Relaxed structures from a DFT study of Zn on Si's site next to interstitial Fe in Si (Fd-3m)

They can include metastable forms and reference structures, such as a clean host or a free molecule. Learned potentials proposed many of the starting structures, and made any amorphous part.

A periodic cell (FeSi215Zn, net moment 4 μB), relaxed in HSE06:
217
Lattice="16.3327 0 0 0 0 16.3327 0 -16.3327 0" pbc="T T T"
Si 6.123 -15.653 0.679
Si 0.656 -15.619 0.712
Si 11.565 -15.648 0.685
Si 3.397 -12.937 0.674
Si 8.844 -12.93 0.681
Si 14.286 -12.926 0.686
Si 0.677 -10.209 0.679
Si 6.123 -10.212 0.68
Si 11.567 -10.206 0.682
Si 3.39 -7.502 0.698
Si 8.849 -7.485 0.681
Si 14.291 -7.487 0.68
Si 0.692 -4.769 0.675
Si 6.132 -4.755 0.691
Si 11.577 -4.759 0.674
Si 3.399 -2.058 0.663
Si 8.849 -2.04 0.681
Si 14.259 -2.018 0.712
Si 4.76 -14.292 2.039
Si 10.203 -14.289 2.044
Si 2.041 -11.57 2.039
Si 7.484 -11.57 2.043
Si 12.927 -11.565 2.044
Si 4.766 -8.856 2.048
Si 10.208 -8.845 2.043
Si 15.651 -8.847 2.042
Si 7.489 -6.127 2.045
Si 12.932 -6.122 2.04
Si 4.76 -3.395 2.044
Si 10.211 -3.402 2.04
Si 15.653 -3.394 2.028
Si 2.033 -0.683 2.024
Si 7.485 -0.68 2.04
Si 15.651 -14.263 2.07
Si 2.033 -6.127 2.051
Si 12.902 -0.68 2.07
Si 3.397 -15.66 3.392
Si 8.844 -15.651 3.404
Si 14.286 -15.648 3.407
Si 0.678 -12.911 3.419
Si 6.122 -12.932 3.401
Si 11.568 -12.93 3.404
Si 3.401 -10.214 3.405
Si 8.847 -10.208 3.402
Si 14.29 -10.206 3.405
Si 0.679 -7.491 3.408
Si 6.125 -7.487 3.403
Si 11.571 -7.483 3.401
Si 3.402 -4.764 3.401
Si 8.851 -4.763 3.401
Si 14.298 -4.759 3.395
Si 0.68 -2.04 3.396
Si 6.128 -2.042 3.403
Si 11.551 -2.039 3.42
Si 2.042 -14.293 4.759
Si 7.484 -14.29 4.763
Si 12.928 -14.289 4.768
Si 4.764 -11.573 4.764
Si 10.208 -11.569 4.764
Si 15.649 -11.56 4.773
Si 2.041 -8.85 4.765
Si 7.487 -8.848 4.763
Si 12.929 -8.845 4.763
Si 4.764 -6.125 4.76
Si 10.21 -6.125 4.762
Si 15.65 -6.124 4.761
Si 2.04 -3.4 4.758
Si 7.489 -3.402 4.761
Si 12.932 -3.402 4.76
Si 4.763 -0.679 4.759
Si 10.199 -0.678 4.772
Si 15.652 -0.68 4.761
Si 0.679 -15.651 6.121
Si 6.124 -15.652 6.122
Si 11.568 -15.651 6.128
Si 3.403 -12.934 6.123
Si 8.847 -12.931 6.125
Si 14.29 -12.93 6.128
Si 0.682 -10.208 6.125
Si 6.125 -10.21 6.123
Si 11.57 -10.208 6.125
Si 3.405 -7.487 6.121
Si 8.849 -7.487 6.122
Si 14.291 -7.485 6.123
Si 0.681 -4.762 6.12
Si 6.129 -4.767 6.118
Si 11.571 -4.763 6.121
Si 3.403 -2.041 6.119
Si 8.848 -2.043 6.124
Si 14.291 -2.04 6.123
Si 4.765 -14.292 7.484
Si 10.209 -14.29 7.488
Si 15.653 -14.291 7.486
Si 2.042 -11.569 7.482
Si 7.486 -11.57 7.485
Si 12.929 -11.57 7.488
Si 15.648 -8.856 7.477
Si 4.765 -8.849 7.483
Si 10.209 -8.848 7.485
Si 2.043 -6.124 7.479
Si 7.49 -6.125 7.482
Si 12.926 -6.127 7.482
Si 4.77 -3.401 7.474
Si 10.21 -3.402 7.482
Si 15.654 -3.402 7.482
Si 2.044 -0.679 7.48
Si 7.497 -0.677 7.475
Si 12.931 -0.68 7.487
Si 8.85 -15.652 8.847
Si 14.293 -15.653 8.849
Si 3.399 -15.648 8.844
Si 0.683 -12.926 8.841
Si 6.126 -12.932 8.846
Si 11.571 -12.932 8.85
Si 3.407 -10.212 8.844
Si 8.849 -10.21 8.846
Si 14.292 -10.212 8.848
Si 0.69 -7.508 8.825
Si 6.132 -7.49 8.839
Si 11.569 -7.487 8.847
Si 3.416 -4.769 8.837
Si 8.854 -4.767 8.843
Si 14.28 -4.755 8.839
Si 0.671 -2.028 8.842
Si 6.149 -2.048 8.823
Si 11.568 -2.042 8.844
Si 2.036 -14.285 10.204
Si 7.487 -14.292 10.206
Si 12.933 -14.292 10.211
Si 4.764 -11.573 10.207
Si 10.207 -11.573 10.208
Si 15.652 -11.573 10.209
Si 2.043 -8.854 10.207
Si 12.923 -8.856 10.206
Si 7.489 -8.849 10.207
Si 15.61 -6.19 10.156
Si 4.773 -6.127 10.198
Si 10.211 -6.125 10.208
Si 2.041 -3.402 10.179
Si 7.497 -3.401 10.202
Si 12.928 -3.395 10.211
Si 4.806 -0.672 10.165
Si 10.213 -0.679 10.209
Si 15.653 -0.676 10.217
Si 0.634 -4.82 11.48
Si 3.437 -1.998 11.535
Si 0.696 -15.655 11.567
Si 11.58 -15.66 11.574
Si 6.128 -15.648 11.572
Si 3.404 -12.933 11.568
Si 8.849 -12.934 11.569
Si 14.298 -12.937 11.575
Si 0.682 -10.213 11.569
Si 6.128 -10.212 11.565
Si 11.567 -10.214 11.57
Si 3.416 -7.488 11.556
Si 8.85 -7.487 11.566
Si 14.274 -7.502 11.582
Si 6.134 -4.769 11.556
Si 11.571 -4.764 11.569
Si 14.308 -2.058 11.573
Si 8.853 -2.041 11.569
Si 4.767 -14.285 12.936
Si 10.213 -14.293 12.93
Si 15.654 -14.305 12.937
Si 2.041 -11.575 12.931
Si 7.49 -11.569 12.929
Si 12.932 -11.57 12.93
Si 4.765 -8.854 12.928
Si 15.657 -8.85 12.93
Si 10.207 -8.85 12.93
Si 2.049 -6.136 12.922
Si 7.493 -6.124 12.929
Si 12.921 -6.127 12.938
Si 4.793 -3.402 12.93
Si 10.213 -3.401 12.931
Si 15.663 -3.426 12.925
Si 2.061 -0.675 12.911
Si 7.491 -0.679 12.928
Si 12.948 -0.683 12.939
Fe 1.885 -3.394 13.086
Si 3.405 -15.655 14.275
Si 8.85 -15.651 14.292
Si 14.26 -15.619 14.316
Si 0.679 -12.936 14.292
Si 6.13 -12.926 14.289
Si 11.552 -12.911 14.293
Si 3.402 -10.213 14.289
Si 8.847 -10.208 14.289
Si 14.292 -10.209 14.294
Si 0.675 -7.479 14.297
Si 6.147 -7.508 14.281
Si 11.564 -7.491 14.292
Si 3.492 -4.82 14.338
Si 8.852 -4.762 14.291
Si 14.296 -4.769 14.279
Si 6.13 -2.028 14.301
Si 11.575 -2.04 14.292
Zn 0.565 -1.874 14.407
Si 2.041 -8.85 15.648
Si 2.046 -3.426 15.642
Si 2.035 -14.305 15.651
Si 7.485 -14.291 15.651
Si 12.901 -14.263 15.654
Si 4.763 -11.573 15.652
Si 10.198 -11.56 15.655
Si 15.651 -11.573 15.653
Si 7.495 -8.856 15.656
Si 12.929 -8.847 15.653
Si 4.815 -6.19 15.695
Si 10.21 -6.124 15.654
Si 15.648 -6.119 15.656
Si 7.489 -3.402 15.651
Si 12.944 -3.394 15.651
Si 4.755 -0.676 15.652
Si 10.211 -0.68 15.653
Si 15.561 -0.592 15.743

A periodic cell (FeSi215Zn, charge -1, net moment 3 μB), relaxed in HSE06:
217
Lattice="16.3327 0 0 0 0 16.3327 0 -16.3327 0" pbc="T T T"
Si 6.12 -15.656 0.677
Si 0.655 -15.627 0.707
Si 11.567 -15.649 0.684
Si 3.395 -12.941 0.672
Si 8.844 -12.93 0.681
Si 14.287 -12.929 0.684
Si 0.679 -10.211 0.681
Si 6.123 -10.21 0.68
Si 11.568 -10.205 0.681
Si 3.397 -7.49 0.688
Si 8.848 -7.484 0.68
Si 14.294 -7.482 0.677
Si 0.706 -4.763 0.666
Si 6.128 -4.759 0.688
Si 11.579 -4.757 0.672
Si 3.401 -2.067 0.666
Si 8.849 -2.041 0.681
Si 14.265 -2.016 0.706
Si 4.76 -14.294 2.039
Si 10.204 -14.291 2.043
Si 2.041 -11.573 2.04
Si 7.483 -11.57 2.042
Si 12.929 -11.566 2.043
Si 4.763 -8.85 2.043
Si 10.208 -8.845 2.042
Si 15.652 -8.846 2.041
Si 2.031 -6.127 2.046
Si 7.488 -6.125 2.043
Si 12.932 -6.121 2.039
Si 4.766 -3.393 2.046
Si 10.212 -3.403 2.04
Si 15.657 -3.399 2.021
Si 2.037 -0.686 2.021
Si 7.484 -0.681 2.041
Si 15.655 -14.266 2.067
Si 12.905 -0.684 2.067
Si 3.395 -15.661 3.393
Si 8.844 -15.652 3.404
Si 14.287 -15.649 3.405
Si 0.677 -12.913 3.42
Si 6.121 -12.932 3.401
Si 11.568 -12.93 3.403
Si 3.401 -10.211 3.401
Si 8.846 -10.208 3.402
Si 14.29 -10.205 3.404
Si 0.682 -7.491 3.407
Si 6.124 -7.486 3.402
Si 11.571 -7.483 3.401
Si 3.402 -4.764 3.398
Si 8.85 -4.763 3.401
Si 14.3 -4.757 3.393
Si 0.68 -2.041 3.393
Si 6.129 -2.044 3.408
Si 11.552 -2.039 3.42
Si 2.041 -14.293 4.76
Si 7.483 -14.291 4.763
Si 12.929 -14.291 4.767
Si 4.762 -11.571 4.763
Si 10.207 -11.569 4.764
Si 15.65 -11.56 4.773
Si 2.041 -8.851 4.765
Si 7.485 -8.847 4.763
Si 12.929 -8.845 4.763
Si 4.762 -6.124 4.76
Si 10.209 -6.124 4.763
Si 15.651 -6.124 4.761
Si 2.04 -3.401 4.758
Si 7.489 -3.403 4.765
Si 12.932 -3.403 4.76
Si 4.762 -0.68 4.761
Si 10.198 -0.679 4.773
Si 15.652 -0.681 4.759
Si 0.679 -15.653 6.122
Si 6.122 -15.653 6.123
Si 11.568 -15.652 6.128
Si 3.401 -12.932 6.122
Si 8.846 -12.931 6.125
Si 14.29 -12.93 6.128
Si 0.681 -10.207 6.126
Si 6.124 -10.209 6.124
Si 11.569 -10.208 6.125
Si 3.404 -7.487 6.122
Si 8.847 -7.486 6.124
Si 14.291 -7.484 6.123
Si 0.681 -4.763 6.122
Si 6.125 -4.766 6.122
Si 11.57 -4.763 6.122
Si 3.401 -2.043 6.122
Si 8.845 -2.043 6.126
Si 14.291 -2.041 6.122
Si 4.763 -14.29 7.484
Si 10.208 -14.291 7.489
Si 15.652 -14.292 7.487
Si 2.041 -11.569 7.482
Si 7.485 -11.57 7.486
Si 12.929 -11.57 7.489
Si 15.65 -8.854 7.48
Si 4.763 -8.848 7.485
Si 10.208 -8.847 7.486
Si 2.043 -6.126 7.482
Si 7.486 -6.125 7.485
Si 12.928 -6.125 7.484
Si 4.764 -3.405 7.482
Si 10.207 -3.402 7.482
Si 15.652 -3.402 7.484
Si 2.04 -0.681 7.484
Si 7.492 -0.679 7.48
Si 12.93 -0.681 7.487
Si 8.848 -15.653 8.849
Si 3.397 -15.646 8.843
Si 0.682 -12.926 8.842
Si 6.124 -12.932 8.847
Si 3.404 -10.212 8.846
Si 8.847 -10.209 8.847
Si 14.291 -10.21 8.849
Si 0.685 -7.502 8.831
Si 6.127 -7.488 8.845
Si 11.57 -7.486 8.847
Si 3.406 -4.767 8.847
Si 8.85 -4.766 8.846
Si 14.284 -4.759 8.843
Si 0.67 -2.032 8.847
Si 6.14 -2.046 8.831
Si 11.564 -2.044 8.842
Si 14.294 -15.656 8.851
Si 11.571 -12.932 8.851
Si 2.031 -14.287 10.206
Si 7.488 -14.29 10.209
Si 12.932 -14.294 10.212
Si 4.762 -11.573 10.209
Si 10.209 -11.571 10.209
Si 15.651 -11.572 10.21
Si 2.043 -8.851 10.208
Si 7.486 -8.848 10.209
Si 12.928 -8.85 10.209
Si 15.636 -6.16 10.173
Si 4.766 -6.128 10.206
Si 10.211 -6.124 10.209
Si 2.037 -3.399 10.188
Si 7.49 -3.405 10.208
Si 12.925 -3.393 10.206
Si 4.798 -0.665 10.173
Si 10.211 -0.68 10.21
Si 15.651 -0.68 10.221
Si 0.639 -4.801 11.532
Si 3.44 -2.001 11.532
Si 0.705 -15.667 11.571
Si 11.579 -15.661 11.576
Si 6.128 -15.646 11.574
Si 3.402 -12.935 11.569
Si 8.85 -12.932 11.57
Si 14.3 -12.941 11.576
Si 0.681 -10.211 11.571
Si 6.125 -10.212 11.568
Si 11.57 -10.211 11.57
Si 3.406 -7.487 11.566
Si 8.85 -7.487 11.568
Si 14.284 -7.49 11.574
Si 6.125 -4.767 11.566
Si 11.574 -4.764 11.569
Si 14.305 -2.067 11.571
Si 8.849 -2.043 11.571
Si 4.766 -14.287 12.94
Si 10.212 -14.293 12.93
Si 15.657 -14.312 12.934
Si 2.04 -11.575 12.932
Si 7.489 -11.569 12.931
Si 12.931 -11.573 12.93
Si 4.764 -8.851 12.929
Si 10.207 -8.851 12.931
Si 15.652 -8.849 12.931
Si 2.037 -6.145 12.934
Si 7.49 -6.126 12.929
Si 12.925 -6.127 12.94
Si 4.784 -3.399 12.934
Si 10.214 -3.401 12.932
Si 15.668 -3.4 12.933
Si 2.039 -0.697 12.933
Si 7.487 -0.681 12.931
Si 12.951 -0.686 12.934
Fe 1.981 -3.342 12.991
Si 3.401 -15.667 14.266
Si 8.849 -15.653 14.292
Si 14.265 -15.627 14.317
Si 0.68 -12.941 14.292
Si 6.129 -12.926 14.29
Si 11.551 -12.913 14.294
Si 3.401 -10.211 14.291
Si 8.845 -10.207 14.29
Si 14.291 -10.211 14.292
Si 0.67 -7.486 14.301
Si 6.14 -7.502 14.287
Si 11.564 -7.491 14.29
Si 3.44 -4.802 14.332
Si 8.849 -4.763 14.291
Si 14.305 -4.763 14.266
Si 6.124 -2.032 14.301
Si 11.579 -2.041 14.292
Zn 0.562 -1.924 14.41
Si 2.037 -14.312 15.647
Si 12.905 -14.266 15.65
Si 2.038 -3.4 15.636
Si 12.95 -3.399 15.647
Si 7.484 -14.292 15.652
Si 4.762 -11.572 15.653
Si 10.198 -11.56 15.654
Si 15.652 -11.574 15.652
Si 7.492 -8.854 15.654
Si 2.04 -8.849 15.652
Si 12.93 -8.846 15.652
Si 4.798 -6.16 15.668
Si 10.211 -6.124 15.653
Si 15.651 -6.113 15.653
Si 7.487 -3.402 15.652
Si 4.751 -0.68 15.653
Si 10.213 -0.681 15.652
Si 15.576 -0.605 15.728
